Relaxed surfaces of ZnAl2MgTe2As2 (P-421m)

Miller indices refer to the conventional cell with roughly a = 5.9 Å, c = 12.1 Å. A slab's termination, or an adsorbate's site, needn't be the most stable one. Unless it was free, the lattice is the bulk crystal's, which may come from another functional.

A (001) slab (4 Al, 4 As, 2 Mg, 4 Te and 2 Zn atoms), relaxed in r2SCAN with the first 6 atoms held:
16
Lattice="5.9804 0 0 0 5.9804 0 0 0 24.5252" pbc="T T F"
Te 4.428 1.438 10.279
Te 1.552 4.543 10.279
Al 2.99 0 12.027
Mg 0 2.99 12.016
As 1.555 1.435 13.35
As 4.425 4.546 13.35
Te 0.997 1.993 7.152
Te 4.983 3.988 7.152
Zn 0 0 8.701
Zn 2.99 2.99 8.701
Al 0 0 14.692
Al 2.99 2.99 14.692
As 4.697 1.707 16.039
As 1.283 4.273 16.039
Mg 2.99 0 16.528
Al 0 2.99 17.914

A (102) slab (12 Al, 12 As, 6 Mg, 12 Te and 6 Zn atoms), relaxed in r2SCAN:
48
Lattice="5.9804 0 0 0 16.9021 0 0 0 25.3241" pbc="T T F"
Te 1.604 6.455 6.909
Te 1.361 10.831 7.044
As 1.543 1.778 7.238
As 1.606 14.788 7.512
Mg 0.467 4.034 7.665
Zn 0.365 8.553 7.737
Al 0.25 12.942 8.139
Al 0.343 16.778 8.081
Al 2.903 1.822 9.207
Zn 2.809 6.355 9.22
Te 4.288 4.137 9.395
Te 4.423 8.462 9.471
Mg 2.838 10.774 9.466
As 4.358 16.791 9.521
Al 2.943 14.742 9.602
As 4.451 12.774 9.711
Te 1.322 6.411 11.431
Te 1.507 2.11 11.534
Zn 5.853 4.191 11.548
As 1.378 10.612 11.625
As 1.476 14.621 11.641
Mg 5.908 16.691 11.611
Al 5.882 8.68 11.731
Al 5.915 12.646 11.735
Al 2.925 10.552 13.589
Al 2.892 14.518 13.593
Mg 2.917 6.508 13.713
As 4.466 8.578 13.683
As 4.368 12.586 13.699
Zn 2.863 2.105 13.776
Te 4.497 4.187 13.79
Te 4.312 16.787 13.893
As 1.461 10.424 15.613
Al 5.933 8.456 15.722
As 1.368 6.407 15.803
Te 1.298 2.159 15.929
Mg 5.828 12.424 15.858
Te 1.433 14.737 15.853
Al 5.893 4.474 16.117
Zn 5.8 16.844 16.104
Al 3.333 6.42 17.243
Al 3.24 10.256 17.185
Zn 3.355 14.645 17.587
Mg 3.457 2.262 17.659
As 4.596 8.41 17.812
As 4.533 4.518 18.086
Te 4.351 12.367 18.28
Te 4.594 16.743 18.415

A (110) slab (12 Al, 12 As, 6 Mg, 12 Te and 6 Zn atoms), relaxed in r2SCAN with the first 16 atoms held:
48
Lattice="8.4575 0 0 0 11.9425 0 0 0 24.9773" pbc="T T F"
Al 2.114 3.308 11.389
Mg 6.343 3.297 11.389
As 0.085 4.631 11.389
As 4.143 4.631 11.389
Mg 2.114 8.646 11.389
Al 6.343 8.634 11.389
Te 4.31 10.383 11.389
Te 8.376 10.383 11.389
Te 2.114 1.559 13.422
As 6.343 7.311 13.418
Zn 0 0 13.503
Zn 4.229 0 13.503
Al 0 5.971 13.503
Al 4.229 5.971 13.503
Te 6.343 1.559 13.584
As 2.114 7.311 13.588
Te 0.094 10.489 6.907
Te 4.135 10.489 6.907
As 4.312 4.855 7.075
As 8.374 4.855 7.075
Mg 2.114 3.658 7.52
Al 6.343 3.788 7.581
Mg 6.343 8.987 7.587
Al 2.114 9.111 7.724
Te 6.343 1.551 9.091
As 2.114 7.281 9.201
Zn 4.244 11.901 9.182
Zn 8.442 11.901 9.182
Te 2.114 1.523 9.332
Al 4.247 5.928 9.252
Al 8.439 5.928 9.252
As 6.343 7.277 9.418
As 4.277 4.533 15.522
As 8.409 4.533 15.522
Te 0.062 10.382 15.643
Te 4.166 10.382 15.643
Al 6.343 3.275 15.669
Al 2.114 8.617 15.663
Mg 6.343 8.595 15.704
Mg 2.114 3.151 15.81
Al 4.297 6.33 17.156
Al 8.389 6.33 17.156
Zn 0.064 0.445 17.283
Zn 4.165 0.445 17.283
As 2.114 7.415 17.773
Te 6.343 1.742 17.852
As 6.343 7.348 17.999
Te 2.114 1.641 18.199
